Relaxed structures from a DFT study of Co at the (11-24)[1-100] symmetric tilt grain boundary in hcp Ru

They can include metastable forms and reference structures, such as a clean host or a free molecule. Learned potentials proposed many of the starting structures, and made any amorphous part.

A periodic cell (1 Co and 119 Ru atoms, net moment 1.8 μB), relaxed in r2SCAN with the first 20 atoms held:
120
Lattice="4.6836 -6.8859 0 4.6836 6.8859 0 0 0 25.7668" pbc="T T T"
Ru 4.286 -2.728 0
Ru 2.739 0.715 0
Ru 7.423 0.715 0
Ru 4.286 4.158 0
Ru 5.076 -5.179 1.162
Ru 1.949 -1.736 1.162
Ru 6.634 -1.736 1.162
Ru 5.076 1.707 1.162
Ru 4.274 -0.718 1.78
Ru 2.751 2.725 1.78
Ru 7.434 2.725 1.78
Ru 4.275 6.168 1.78
Ru 4.274 -0.718 23.987
Ru 2.751 2.725 23.987
Ru 7.434 2.725 23.987
Ru 4.275 6.168 23.987
Ru 5.076 -5.179 24.605
Ru 1.949 -1.736 24.605
Ru 6.634 -1.736 24.605
Ru 5.076 1.707 24.605
Ru 5.043 -3.053 2.62
Ru 1.981 0.39 2.619
Ru 6.665 0.39 2.619
Ru 5.043 3.833 2.62
Ru 4.255 -5.436 3.561
Ru 2.769 -1.995 3.564
Ru 7.453 -1.993 3.563
Ru 4.255 1.448 3.564
Ru 5.072 -0.931 4.34
Ru 1.953 2.512 4.342
Ru 6.635 2.514 4.341
Ru 5.072 5.956 4.34
Ru 4.299 -3.317 5.198
Ru 2.725 0.127 5.197
Ru 7.409 0.125 5.198
Ru 4.298 3.567 5.201
Ru 5.078 -5.688 6.017
Ru 1.947 -2.244 6.018
Ru 6.629 -2.245 6.017
Ru 5.077 1.198 6.017
Ru 4.289 -1.197 6.885
Ru 2.735 2.248 6.884
Ru 7.42 2.248 6.883
Ru 4.287 5.691 6.881
Ru 5.067 -3.572 7.702
Ru 1.956 -0.124 7.706
Ru 6.643 -0.122 7.703
Ru 5.064 3.318 7.702
Ru 4.292 -5.959 8.564
Ru 2.731 -2.506 8.567
Ru 7.414 -2.516 8.564
Ru 4.294 0.927 8.565
Ru 5.118 -1.45 9.334
Ru 6.591 2.003 9.336
Ru 5.109 5.434 9.332
Ru 1.923 2 9.352
Ru 4.329 -3.832 10.28
Ru 2.704 -0.385 10.268
Ru 7.379 -0.371 10.279
Ru 4.296 3.053 10.274
Ru 5.095 -6.168 11.12
Ru 1.925 -2.721 11.119
Ru 6.624 -2.728 11.108
Ru 5.077 0.719 11.123
Ru 4.287 -1.705 11.72
Co 2.716 1.733 11.676
Ru 7.412 1.75 11.728
Ru 4.285 5.18 11.719
Ru 5.106 -4.165 12.881
Ru 1.949 -0.688 12.892
Ru 6.627 -0.715 12.884
Ru 5.05 2.73 12.888
Ru 4.286 -1.709 14.041
Ru 2.723 1.737 13.981
Ru 7.416 1.741 14.041
Ru 4.292 5.177 14.04
Ru 5.091 -6.168 14.642
Ru 1.931 -2.725 14.645
Ru 6.622 -2.731 14.646
Ru 5.09 0.716 14.644
Ru 4.323 -3.83 15.494
Ru 2.699 -0.38 15.486
Ru 7.383 -0.39 15.491
Ru 4.313 3.042 15.483
Ru 5.113 -1.449 16.434
Ru 1.923 1.993 16.405
Ru 6.596 1.995 16.435
Ru 5.11 5.436 16.434
Ru 4.295 -5.958 17.209
Ru 2.73 -2.513 17.209
Ru 7.415 -2.514 17.208
Ru 4.297 0.929 17.207
Ru 5.071 -3.574 18.056
Ru 1.96 -0.126 18.059
Ru 6.644 -0.127 18.065
Ru 5.065 3.317 18.061
Ru 4.29 -1.198 18.884
Ru 2.735 2.245 18.876
Ru 7.42 2.246 18.884
Ru 4.289 5.688 18.884
Ru 5.08 -5.689 19.751
Ru 1.948 -2.246 19.751
Ru 6.632 -2.246 19.751
Ru 5.079 1.196 19.752
Ru 4.303 -3.319 20.571
Ru 2.724 0.125 20.57
Ru 7.408 0.126 20.573
Ru 4.301 3.567 20.571
Ru 5.073 -0.932 21.425
Ru 1.954 2.511 21.424
Ru 6.638 2.511 21.425
Ru 5.073 5.953 21.425
Ru 4.256 -5.44 22.203
Ru 2.77 -1.996 22.204
Ru 7.454 -1.997 22.204
Ru 4.256 1.446 22.204
Ru 5.045 -3.054 23.147
Ru 1.981 0.389 23.147
Ru 6.665 0.389 23.147
Ru 5.045 3.832 23.147

A periodic cell (1 Co and 120 Ru atoms, net moment 1.8 μB), relaxed in r2SCAN with the first 20 atoms held:
121
Lattice="4.6836 -6.8859 0 4.6836 6.8859 0 0 0 25.7668" pbc="T T T"
Ru 4.286 -2.728 0
Ru 2.739 0.715 0
Ru 7.423 0.715 0
Ru 4.286 4.158 0
Ru 5.076 -5.179 1.162
Ru 1.949 -1.736 1.162
Ru 6.634 -1.736 1.162
Ru 5.076 1.707 1.162
Ru 4.274 -0.718 1.78
Ru 2.751 2.725 1.78
Ru 7.434 2.725 1.78
Ru 4.275 6.168 1.78
Ru 4.274 -0.718 23.987
Ru 2.751 2.725 23.987
Ru 7.434 2.725 23.987
Ru 4.275 6.168 23.987
Ru 5.076 -5.179 24.605
Ru 1.949 -1.736 24.605
Ru 6.634 -1.736 24.605
Ru 5.076 1.707 24.605
Ru 5.043 -3.056 2.607
Ru 1.982 0.388 2.606
Ru 6.665 0.387 2.607
Ru 5.044 3.83 2.608
Ru 4.255 -5.442 3.546
Ru 2.771 -1.997 3.545
Ru 7.456 -1.998 3.545
Ru 4.256 1.446 3.546
Ru 5.074 -0.932 4.316
Ru 1.953 2.51 4.317
Ru 6.638 2.508 4.324
Ru 5.075 5.952 4.317
Ru 4.299 -3.323 5.17
Ru 2.726 0.121 5.162
Ru 7.41 0.121 5.167
Ru 4.302 3.566 5.168
Ru 5.08 -5.693 5.986
Ru 1.946 -2.255 5.987
Ru 6.628 -2.253 5.98
Ru 5.079 1.191 5.988
Ru 4.284 -1.204 6.837
Ru 2.736 2.24 6.837
Ru 4.296 5.692 6.837
Ru 7.423 2.238 6.851
Ru 5.07 -3.575 7.66
Ru 1.963 -0.139 7.654
Ru 6.641 -0.131 7.661
Ru 5.069 3.309 7.668
Ru 4.3 -5.966 8.521
Ru 2.733 -2.531 8.511
Ru 7.425 -2.524 8.473
Ru 4.29 0.944 8.514
Ru 5.074 -1.423 9.267
Ru 1.926 1.983 9.283
Ru 6.6 1.98 9.306
Ru 5.128 5.423 9.281
Ru 4.311 -3.825 10.227
Ru 2.714 -0.422 10.217
Ru 7.393 -0.4 10.214
Ru 4.33 3.047 10.234
Ru 6.57 -2.758 10.867
Ru 5.112 -6.152 11.066
Ru 1.957 -2.761 11.059
Ru 5.112 0.695 11.089
Ru 4.303 -1.712 11.714
Ru 2.731 1.664 11.687
Ru 7.444 1.703 11.71
Ru 4.39 5.25 11.677
Ru 5.114 -4.173 12.884
Ru 1.963 -0.722 12.884
Ru 6.641 -0.72 12.884
Ru 5.112 2.704 12.884
Co 2.907 3.808 12.883
Ru 4.303 -1.711 14.053
Ru 2.732 1.666 14.079
Ru 7.445 1.705 14.056
Ru 4.389 5.25 14.09
Ru 5.112 -6.151 14.702
Ru 1.959 -2.759 14.708
Ru 5.111 0.697 14.68
Ru 6.572 -2.755 14.9
Ru 4.312 -3.824 15.541
Ru 4.33 3.049 15.534
Ru 2.715 -0.421 15.551
Ru 7.394 -0.398 15.554
Ru 5.075 -1.422 16.5
Ru 1.927 1.985 16.484
Ru 6.601 1.982 16.46
Ru 5.128 5.425 16.486
Ru 4.3 -5.965 17.247
Ru 2.733 -2.53 17.256
Ru 7.425 -2.523 17.294
Ru 4.29 0.945 17.255
Ru 5.069 -3.573 18.106
Ru 1.964 -0.138 18.113
Ru 6.642 -0.13 18.106
Ru 5.068 3.311 18.099
Ru 4.285 -1.203 18.93
Ru 2.735 2.241 18.93
Ru 7.422 2.239 18.916
Ru 4.296 5.692 18.93
Ru 5.081 -5.691 19.781
Ru 1.948 -2.254 19.78
Ru 6.63 -2.252 19.787
Ru 5.079 1.193 19.779
Ru 4.301 -3.323 20.599
Ru 2.725 0.121 20.605
Ru 7.408 0.121 20.6
Ru 4.304 3.566 20.601
Ru 1.954 2.511 21.45
Ru 6.638 2.509 21.443
Ru 5.076 5.952 21.45
Ru 5.074 -0.931 21.45
Ru 4.255 -5.442 22.221
Ru 2.772 -1.998 22.223
Ru 7.456 -1.997 22.223
Ru 4.257 1.445 22.221
Ru 5.044 -3.056 23.159
Ru 1.982 0.388 23.16
Ru 6.665 0.388 23.161
Ru 5.045 3.83 23.158

A periodic cell (1 Co and 119 Ru atoms, net moment 1.5 μB), relaxed in r2SCAN with the first 20 atoms held:
120
Lattice="4.6836 -6.8859 0 4.6836 6.8859 0 0 0 25.7668" pbc="T T T"
Ru 4.286 -2.728 0
Ru 2.739 0.715 0
Ru 7.423 0.715 0
Ru 4.286 4.158 0
Ru 5.076 -5.179 1.162
Ru 1.949 -1.736 1.162
Ru 6.634 -1.736 1.162
Ru 5.076 1.707 1.162
Ru 4.274 -0.718 1.78
Ru 2.751 2.725 1.78
Ru 7.434 2.725 1.78
Ru 4.275 6.168 1.78
Ru 4.274 -0.718 23.987
Ru 2.751 2.725 23.987
Ru 7.434 2.725 23.987
Ru 4.275 6.168 23.987
Ru 5.076 -5.179 24.605
Ru 1.949 -1.736 24.605
Ru 6.634 -1.736 24.605
Ru 5.076 1.707 24.605
Ru 5.045 -3.053 2.619
Ru 1.981 0.39 2.62
Ru 6.665 0.387 2.621
Ru 5.044 3.831 2.622
Ru 4.256 -5.436 3.563
Ru 2.77 -1.992 3.562
Ru 7.454 -1.991 3.562
Ru 4.254 1.451 3.561
Ru 5.072 -0.929 4.34
Ru 1.955 2.511 4.342
Ru 6.636 2.514 4.339
Ru 5.073 5.957 4.338
Ru 4.297 -3.314 5.194
Ru 2.727 0.123 5.192
Ru 7.409 0.129 5.193
Ru 4.302 3.573 5.195
Ru 5.08 -5.678 6.02
Ru 1.945 -2.249 6.017
Ru 6.63 -2.246 6.012
Ru 5.079 1.195 6.019
Ru 4.297 -1.185 6.888
Ru 2.741 2.248 6.877
Ru 7.422 2.246 6.875
Ru 4.29 5.696 6.88
Ru 5.068 -3.564 7.694
Ru 1.961 -0.126 7.699
Ru 6.626 -0.124 7.697
Ru 5.063 3.326 7.705
Ru 7.401 -2.508 8.546
Ru 4.304 0.925 8.544
Ru 4.29 -5.953 8.552
Ru 2.743 -2.505 8.56
Co 5.125 -1.439 9.303
Ru 1.91 2.001 9.32
Ru 6.595 1.995 9.319
Ru 5.116 5.444 9.329
Ru 4.331 -3.813 10.269
Ru 2.707 -0.38 10.265
Ru 7.376 -0.39 10.262
Ru 4.329 3.06 10.264
Ru 5.091 -6.168 11.098
Ru 1.937 -2.716 11.111
Ru 6.607 -2.724 11.076
Ru 5.098 0.721 11.106
Ru 4.332 -1.676 11.672
Ru 7.421 1.749 11.71
Ru 2.73 1.759 11.716
Ru 4.283 5.18 11.717
Ru 5.08 -4.161 12.892
Ru 1.942 -0.711 12.89
Ru 6.635 -0.717 12.881
Ru 5.083 2.72 12.87
Ru 4.28 -1.725 14.009
Ru 2.736 1.729 14.039
Ru 7.422 1.728 14.037
Ru 4.291 5.173 14.041
Ru 1.935 -2.734 14.649
Ru 5.092 -6.176 14.657
Ru 6.617 -2.73 14.655
Ru 5.089 0.706 14.652
Ru 4.323 -3.836 15.493
Ru 2.707 -0.4 15.491
Ru 7.384 -0.396 15.495
Ru 4.323 3.047 15.492
Ru 5.108 -1.451 16.425
Ru 1.914 1.989 16.436
Ru 6.597 1.99 16.434
Ru 5.112 5.434 16.437
Ru 4.295 -5.96 17.214
Ru 2.73 -2.517 17.212
Ru 7.413 -2.517 17.213
Ru 4.294 0.926 17.211
Ru 5.066 -3.572 18.065
Ru 1.959 -0.13 18.067
Ru 6.641 -0.131 18.066
Ru 5.065 3.313 18.067
Ru 4.289 -1.202 18.883
Ru 2.736 2.242 18.886
Ru 7.419 2.241 18.886
Ru 4.289 5.685 18.887
Ru 5.078 -5.691 19.754
Ru 1.947 -2.25 19.754
Ru 6.631 -2.249 19.754
Ru 5.078 1.194 19.754
Ru 4.301 -3.321 20.574
Ru 2.724 0.122 20.573
Ru 7.408 0.123 20.574
Ru 4.301 3.565 20.574
Ru 5.073 -0.934 21.427
Ru 1.953 2.51 21.427
Ru 6.637 2.51 21.427
Ru 5.073 5.952 21.428
Ru 4.255 -5.441 22.205
Ru 2.77 -1.998 22.205
Ru 7.454 -1.998 22.206
Ru 4.255 1.444 22.204
Ru 5.045 -3.055 23.148
Ru 1.981 0.389 23.149
Ru 6.665 0.388 23.148
Ru 5.045 3.831 23.149

A periodic cell (1 Co and 119 Ru atoms, net moment 1.6 μB), relaxed in r2SCAN with the first 20 atoms held:
120
Lattice="4.6836 -6.8859 0 4.6836 6.8859 0 0 0 25.7668" pbc="T T T"
Ru 4.286 -2.728 0
Ru 2.739 0.715 0
Ru 7.423 0.715 0
Ru 4.286 4.158 0
Ru 5.076 -5.179 1.162
Ru 1.949 -1.736 1.162
Ru 6.634 -1.736 1.162
Ru 5.076 1.707 1.162
Ru 4.274 -0.718 1.78
Ru 2.751 2.725 1.78
Ru 7.434 2.725 1.78
Ru 4.275 6.168 1.78
Ru 4.274 -0.718 23.987
Ru 2.751 2.725 23.987
Ru 7.434 2.725 23.987
Ru 4.275 6.168 23.987
Ru 5.076 -5.179 24.605
Ru 1.949 -1.736 24.605
Ru 6.634 -1.736 24.605
Ru 5.076 1.707 24.605
Ru 5.043 -3.053 2.618
Ru 1.982 0.39 2.618
Ru 6.665 0.391 2.616
Ru 5.043 3.834 2.618
Ru 4.255 -5.435 3.558
Ru 2.77 -1.993 3.56
Ru 7.453 -1.995 3.561
Ru 4.255 1.45 3.558
Ru 5.072 -0.932 4.341
Ru 1.952 2.512 4.338
Ru 6.636 2.51 4.343
Ru 5.072 5.956 4.336
Ru 4.299 -3.317 5.193
Ru 2.724 0.128 5.192
Ru 7.41 0.127 5.191
Ru 4.3 3.571 5.192
Ru 5.077 -5.692 6.013
Ru 1.946 -2.245 6.01
Ru 6.631 -2.245 6.014
Ru 5.077 1.197 6.01
Ru 4.287 -1.193 6.879
Ru 2.736 2.249 6.874
Ru 7.417 2.248 6.878
Ru 4.293 5.691 6.874
Ru 5.065 -3.565 7.697
Ru 1.956 -0.118 7.706
Ru 6.639 -0.126 7.699
Ru 5.07 3.315 7.701
Ru 7.406 -2.501 8.544
Ru 4.295 0.939 8.546
Ru 4.291 -5.955 8.551
Ru 2.728 -2.51 8.553
Ru 5.116 -1.448 9.315
Ru 1.912 2.006 9.327
Ru 6.6 2.001 9.33
Ru 5.107 5.436 9.328
Ru 7.365 -0.401 10.247
Ru 4.334 -3.826 10.273
Ru 2.704 -0.389 10.268
Ru 4.312 3.053 10.271
Ru 5.09 -6.169 11.106
Co 6.616 -2.757 11.079
Ru 1.929 -2.73 11.108
Ru 5.094 0.712 11.113
Ru 4.31 -1.708 11.717
Ru 2.718 1.744 11.714
Ru 7.425 1.722 11.72
Ru 4.253 5.18 11.713
Ru 5.097 -4.137 12.888
Ru 6.628 -0.755 12.859
Ru 1.941 -0.727 12.864
Ru 5.08 2.724 12.887
Ru 4.292 -1.713 14.043
Ru 2.731 1.737 14.038
Ru 7.42 1.728 14.038
Ru 4.283 5.17 14.04
Ru 5.091 -6.176 14.655
Ru 1.935 -2.732 14.656
Ru 6.618 -2.732 14.686
Ru 5.094 0.711 14.659
Ru 4.319 -3.838 15.498
Ru 2.7 -0.392 15.491
Ru 7.383 -0.395 15.495
Ru 4.324 3.048 15.498
Ru 5.11 -1.448 16.443
Ru 1.913 1.992 16.437
Ru 6.596 1.992 16.438
Ru 5.113 5.436 16.437
Ru 4.294 -5.96 17.215
Ru 2.728 -2.515 17.216
Ru 7.415 -2.515 17.223
Ru 4.293 0.929 17.215
Ru 5.065 -3.572 18.07
Ru 1.959 -0.128 18.07
Ru 6.643 -0.127 18.072
Ru 5.066 3.314 18.07
Ru 4.288 -1.2 18.89
Ru 2.735 2.243 18.889
Ru 7.42 2.243 18.888
Ru 4.29 5.686 18.889
Ru 5.078 -5.691 19.756
Ru 1.948 -2.249 19.756
Ru 6.631 -2.249 19.758
Ru 5.078 1.194 19.756
Ru 4.301 -3.32 20.577
Ru 2.724 0.124 20.576
Ru 7.408 0.123 20.577
Ru 4.301 3.566 20.577
Ru 5.073 -0.933 21.43
Ru 1.954 2.511 21.43
Ru 6.637 2.511 21.429
Ru 5.073 5.953 21.43
Ru 4.255 -5.441 22.206
Ru 2.77 -1.997 22.207
Ru 7.454 -1.997 22.207
Ru 4.256 1.445 22.206
Ru 5.045 -3.055 23.149
Ru 1.981 0.388 23.149
Ru 6.665 0.389 23.15
Ru 5.045 3.831 23.149

A periodic cell (1 Co and 119 Ru atoms, net moment 1.3 μB), relaxed in r2SCAN with the first 20 atoms held:
120
Lattice="4.6836 -6.8859 0 4.6836 6.8859 0 0 0 25.7668" pbc="T T T"
Ru 4.286 -2.728 0
Ru 2.739 0.715 0
Ru 7.423 0.715 0
Ru 4.286 4.158 0
Ru 5.076 -5.179 1.162
Ru 1.949 -1.736 1.162
Ru 6.634 -1.736 1.162
Ru 5.076 1.707 1.162
Ru 4.274 -0.718 1.78
Ru 2.751 2.725 1.78
Ru 7.434 2.725 1.78
Ru 4.275 6.168 1.78
Ru 4.274 -0.718 23.987
Ru 2.751 2.725 23.987
Ru 7.434 2.725 23.987
Ru 4.275 6.168 23.987
Ru 5.076 -5.179 24.605
Ru 1.949 -1.736 24.605
Ru 6.634 -1.736 24.605
Ru 5.076 1.707 24.605
Ru 5.044 -3.054 2.617
Ru 1.981 0.389 2.617
Ru 6.666 0.389 2.619
Ru 5.044 3.832 2.617
Ru 4.258 -5.441 3.565
Ru 2.77 -1.997 3.563
Ru 7.455 -1.997 3.563
Ru 4.257 1.446 3.562
Ru 5.074 -0.934 4.339
Ru 1.955 2.51 4.341
Ru 6.638 2.509 4.34
Ru 5.074 5.952 4.339
Ru 4.301 -3.321 5.194
Ru 2.727 0.122 5.192
Ru 7.409 0.121 5.196
Ru 4.303 3.565 5.196
Ru 5.08 -5.693 6.017
Ru 1.95 -2.247 6.013
Ru 6.631 -2.249 6.015
Ru 5.081 1.192 6.012
Ru 4.289 -1.204 6.881
Ru 7.424 2.24 6.882
Ru 2.741 2.25 6.885
Ru 4.294 5.684 6.879
Ru 5.068 -3.577 7.695
Ru 1.964 -0.128 7.698
Ru 6.648 -0.123 7.706
Ru 5.073 3.31 7.697
Ru 4.285 -5.967 8.554
Ru 2.732 -2.514 8.562
Ru 7.42 -2.504 8.565
Ru 4.298 0.924 8.552
Ru 5.12 -1.45 9.332
Ru 1.913 1.992 9.324
Ru 6.604 1.98 9.324
Ru 5.118 5.427 9.332
Co 7.388 -0.397 10.232
Ru 4.327 -3.838 10.267
Ru 2.701 -0.401 10.269
Ru 4.332 3.04 10.264
Ru 5.095 -6.178 11.104
Ru 1.932 -2.741 11.126
Ru 6.634 -2.708 11.126
Ru 5.1 0.694 11.106
Ru 4.29 -1.717 11.718
Ru 2.74 1.725 11.709
Ru 7.437 1.665 11.69
Ru 4.241 5.184 11.693
Ru 5.081 -4.154 12.877
Ru 1.938 -0.713 12.881
Ru 6.632 -0.718 12.861
Ru 5.079 2.736 12.879
Ru 4.285 -1.704 14.043
Ru 2.728 1.745 14.036
Ru 7.405 1.745 14.018
Ru 4.291 5.188 14.028
Ru 1.93 -2.721 14.649
Ru 5.087 -6.166 14.652
Ru 6.614 -2.72 14.657
Ru 5.086 0.724 14.653
Ru 4.314 -3.833 15.489
Ru 2.697 -0.382 15.494
Ru 7.385 -0.381 15.491
Ru 4.319 3.06 15.492
Ru 5.107 -1.444 16.437
Ru 1.909 2.001 16.435
Ru 6.596 1.999 16.429
Ru 5.107 5.442 16.434
Ru 4.291 -5.953 17.211
Ru 2.728 -2.509 17.212
Ru 7.411 -2.509 17.212
Ru 4.292 0.934 17.211
Ru 5.062 -3.565 18.065
Ru 1.957 -0.123 18.065
Ru 6.641 -0.123 18.064
Ru 5.064 3.32 18.064
Ru 4.286 -1.194 18.887
Ru 2.733 2.249 18.886
Ru 7.416 2.249 18.885
Ru 4.287 5.691 18.885
Ru 5.077 -5.686 19.754
Ru 1.946 -2.243 19.754
Ru 6.63 -2.243 19.754
Ru 5.076 1.199 19.753
Ru 4.3 -3.316 20.574
Ru 2.722 0.128 20.573
Ru 7.406 0.128 20.572
Ru 4.3 3.57 20.573
Ru 5.072 -0.93 21.427
Ru 1.952 2.513 21.427
Ru 6.636 2.513 21.427
Ru 5.072 5.956 21.427
Ru 4.255 -5.438 22.204
Ru 2.77 -1.994 22.205
Ru 7.453 -1.995 22.205
Ru 4.255 1.448 22.205
Ru 5.044 -3.053 23.148
Ru 1.98 0.39 23.148
Ru 6.664 0.39 23.148
Ru 5.044 3.832 23.148

A periodic cell (1 Co and 119 Ru atoms, net moment 1.8 μB), relaxed in r2SCAN with the first 20 atoms held:
120
Lattice="4.6836 -6.8859 0 4.6836 6.8859 0 0 0 25.7668" pbc="T T T"
Ru 4.286 -2.728 0
Ru 2.739 0.715 0
Ru 7.423 0.715 0
Ru 4.286 4.158 0
Ru 5.076 -5.179 1.162
Ru 1.949 -1.736 1.162
Ru 6.634 -1.736 1.162
Ru 5.076 1.707 1.162
Ru 4.274 -0.718 1.78
Ru 2.751 2.725 1.78
Ru 7.434 2.725 1.78
Ru 4.275 6.168 1.78
Ru 4.274 -0.718 23.987
Ru 2.751 2.725 23.987
Ru 7.434 2.725 23.987
Ru 4.275 6.168 23.987
Ru 5.076 -5.179 24.605
Ru 1.949 -1.736 24.605
Ru 6.634 -1.736 24.605
Ru 5.076 1.707 24.605
Ru 5.044 -3.054 2.618
Ru 1.982 0.388 2.619
Ru 6.665 0.389 2.617
Ru 5.043 3.832 2.619
Ru 4.255 -5.437 3.56
Ru 2.77 -1.994 3.56
Ru 7.453 -1.995 3.561
Ru 4.255 1.448 3.561
Ru 5.072 -0.931 4.338
Ru 1.952 2.511 4.338
Ru 6.635 2.513 4.338
Ru 5.072 5.956 4.337
Ru 4.299 -3.317 5.191
Ru 2.725 0.126 5.193
Ru 7.409 0.127 5.19
Ru 4.3 3.569 5.191
Ru 5.078 -5.69 6.01
Ru 1.945 -2.249 6.014
Ru 6.629 -2.245 6.012
Ru 5.077 1.192 6.016
Ru 4.288 -1.198 6.881
Ru 2.733 2.245 6.878
Ru 7.42 2.245 6.877
Ru 4.289 5.686 6.879
Ru 5.065 -3.57 7.698
Ru 1.957 -0.128 7.699
Ru 6.639 -0.129 7.694
Ru 5.067 3.312 7.698
Ru 4.297 -5.952 8.546
Ru 2.729 -2.511 8.555
Ru 7.414 -2.512 8.552
Ru 4.292 0.933 8.552
Ru 5.113 -1.449 9.336
Ru 1.909 2.007 9.335
Ru 6.598 1.995 9.331
Ru 5.11 5.435 9.327
Ru 7.386 -0.386 10.239
Ru 4.318 -3.837 10.277
Ru 2.693 -0.387 10.268
Ru 4.325 3.043 10.276
Ru 5.083 -6.174 11.107
Ru 1.923 -2.723 11.123
Ru 6.611 -2.73 11.115
Ru 5.096 0.702 11.101
Ru 4.275 -1.716 11.729
Ru 2.731 1.732 11.725
Ru 7.411 1.719 11.728
Ru 4.28 5.182 11.726
Ru 5.092 -4.166 12.884
Ru 1.93 -0.707 12.884
Co 6.674 -0.71 12.885
Ru 5.077 2.713 12.884
Ru 4.279 -1.713 14.038
Ru 2.736 1.731 14.041
Ru 7.414 1.72 14.039
Ru 4.284 5.183 14.04
Ru 1.928 -2.721 14.645
Ru 5.085 -6.173 14.66
Ru 6.616 -2.731 14.655
Ru 5.096 0.704 14.67
Ru 4.319 -3.836 15.491
Ru 2.697 -0.386 15.5
Ru 7.388 -0.386 15.526
Ru 4.326 3.045 15.492
Ru 5.115 -1.447 16.433
Ru 1.912 2.009 16.43
Ru 6.601 1.996 16.436
Ru 5.112 5.437 16.442
Ru 4.299 -5.952 17.222
Ru 2.73 -2.511 17.212
Ru 7.416 -2.512 17.216
Ru 4.294 0.933 17.217
Ru 5.065 -3.569 18.068
Ru 1.96 -0.127 18.068
Ru 6.642 -0.127 18.073
Ru 5.067 3.314 18.068
Ru 4.29 -1.198 18.887
Ru 2.734 2.245 18.889
Ru 7.421 2.245 18.89
Ru 4.291 5.686 18.889
Ru 5.08 -5.689 19.757
Ru 1.948 -2.248 19.753
Ru 6.632 -2.245 19.755
Ru 5.078 1.193 19.752
Ru 4.302 -3.317 20.578
Ru 2.725 0.126 20.575
Ru 7.409 0.126 20.578
Ru 4.303 3.569 20.578
Ru 5.074 -0.931 21.429
Ru 1.954 2.512 21.429
Ru 6.637 2.513 21.429
Ru 5.074 5.956 21.43
Ru 4.256 -5.438 22.206
Ru 2.771 -1.994 22.207
Ru 7.454 -1.996 22.206
Ru 4.256 1.447 22.206
Ru 5.045 -3.054 23.149
Ru 1.982 0.389 23.148
Ru 5.045 3.831 23.148
Ru 6.665 0.389 23.15

A slab (1 Co and 119 Ru atoms, net moment 8.3 μB), relaxed in r2SCAN with the first 20 atoms held:
120
Lattice="4.6836 -6.8859 0 4.6836 6.8859 0 0 0 37.31" pbc="T T F"
Ru 4.282 -0.715 16.455
Ru 2.748 2.728 16.455
Ru 7.431 2.728 16.455
Ru 4.282 6.171 16.455
Ru 5.079 -5.176 17.073
Ru 1.951 -1.733 17.073
Ru 6.635 -1.733 17.073
Ru 5.079 1.71 17.073
Ru 4.288 -2.728 18.237
Ru 2.741 0.715 18.237
Ru 7.425 0.715 18.237
Ru 4.289 4.158 18.237
Ru 5.077 -5.18 19.399
Ru 1.953 -1.737 19.399
Ru 6.638 -1.737 19.399
Ru 5.076 1.706 19.399
Ru 4.279 -0.718 20.015
Ru 2.751 2.725 20.015
Ru 7.434 2.725 20.015
Ru 4.279 6.168 20.015
Ru 2.747 1.719 6.501
Ru 7.428 1.707 6.506
Ru 4.288 5.169 6.49
Co 4.295 -1.714 6.56
Ru 5.07 -6.201 7.252
Ru 1.953 -2.795 7.266
Ru 6.668 -2.776 7.29
Ru 5.056 0.723 7.253
Ru 4.319 -3.814 7.972
Ru 2.716 -0.362 7.996
Ru 7.396 -0.369 7.989
Ru 4.312 3.084 7.985
Ru 5.091 -1.411 8.878
Ru 1.945 2.007 8.869
Ru 6.626 2.001 8.872
Ru 5.087 5.453 8.859
Ru 4.297 -5.946 9.692
Ru 2.742 -2.507 9.694
Ru 7.424 -2.51 9.706
Ru 4.293 0.932 9.691
Ru 5.072 -3.572 10.532
Ru 1.957 -0.134 10.545
Ru 6.642 -0.134 10.543
Ru 5.074 3.314 10.542
Ru 4.294 -1.19 11.369
Ru 2.735 2.247 11.367
Ru 7.42 2.246 11.361
Ru 4.298 5.698 11.364
Ru 5.086 -5.69 12.215
Ru 1.949 -2.247 12.213
Ru 6.628 -2.249 12.217
Ru 5.085 1.197 12.217
Ru 4.301 3.571 13.049
Ru 4.301 -3.311 13.051
Ru 2.73 0.129 13.051
Ru 7.413 0.131 13.053
Ru 5.075 -0.923 13.899
Ru 1.956 2.522 13.901
Ru 6.639 2.52 13.899
Ru 5.077 5.964 13.898
Ru 4.259 -5.43 14.676
Ru 2.77 -1.987 14.675
Ru 7.455 -1.987 14.678
Ru 4.26 1.458 14.678
Ru 5.048 -3.056 15.612
Ru 1.983 0.387 15.612
Ru 6.666 0.387 15.612
Ru 5.049 3.832 15.615
Ru 5.047 -3.054 20.855
Ru 1.984 0.388 20.855
Ru 6.668 0.389 20.855
Ru 5.046 3.832 20.855
Ru 4.259 -5.437 21.796
Ru 2.771 -1.994 21.796
Ru 7.455 -1.994 21.796
Ru 4.259 1.449 21.796
Ru 5.075 -0.932 22.577
Ru 1.956 2.511 22.578
Ru 6.64 2.511 22.577
Ru 5.075 5.954 22.577
Ru 4.304 -3.317 23.427
Ru 2.727 0.126 23.426
Ru 7.41 0.126 23.426
Ru 4.304 3.569 23.427
Ru 5.084 -5.683 24.243
Ru 1.947 -2.24 24.243
Ru 6.63 -2.24 24.243
Ru 5.084 1.203 24.243
Ru 4.295 -1.198 25.111
Ru 2.736 2.245 25.111
Ru 7.42 2.245 25.111
Ru 4.295 5.688 25.111
Ru 5.077 -3.579 25.938
Ru 1.953 -0.136 25.939
Ru 6.636 -0.136 25.939
Ru 5.077 3.307 25.938
Ru 4.3 -5.955 26.77
Ru 2.729 -2.512 26.77
Ru 7.413 -2.512 26.77
Ru 4.3 0.931 26.77
Ru 5.08 -1.442 27.604
Ru 1.95 2.002 27.603
Ru 6.634 2.002 27.603
Ru 5.08 5.444 27.604
Ru 4.288 -3.831 28.452
Ru 2.743 -0.389 28.452
Ru 7.426 -0.389 28.452
Ru 4.288 3.055 28.452
Ru 5.058 -6.191 29.32
Ru 1.971 -2.748 29.32
Ru 6.655 -2.748 29.32
Ru 5.058 0.695 29.32
Ru 4.313 -1.701 30.048
Ru 2.717 1.742 30.048
Ru 7.4 1.742 30.048
Ru 4.313 5.185 30.048
Ru 5.083 -4.108 30.817
Ru 1.948 -0.663 30.817
Ru 6.632 -0.663 30.817
Ru 5.083 2.778 30.817
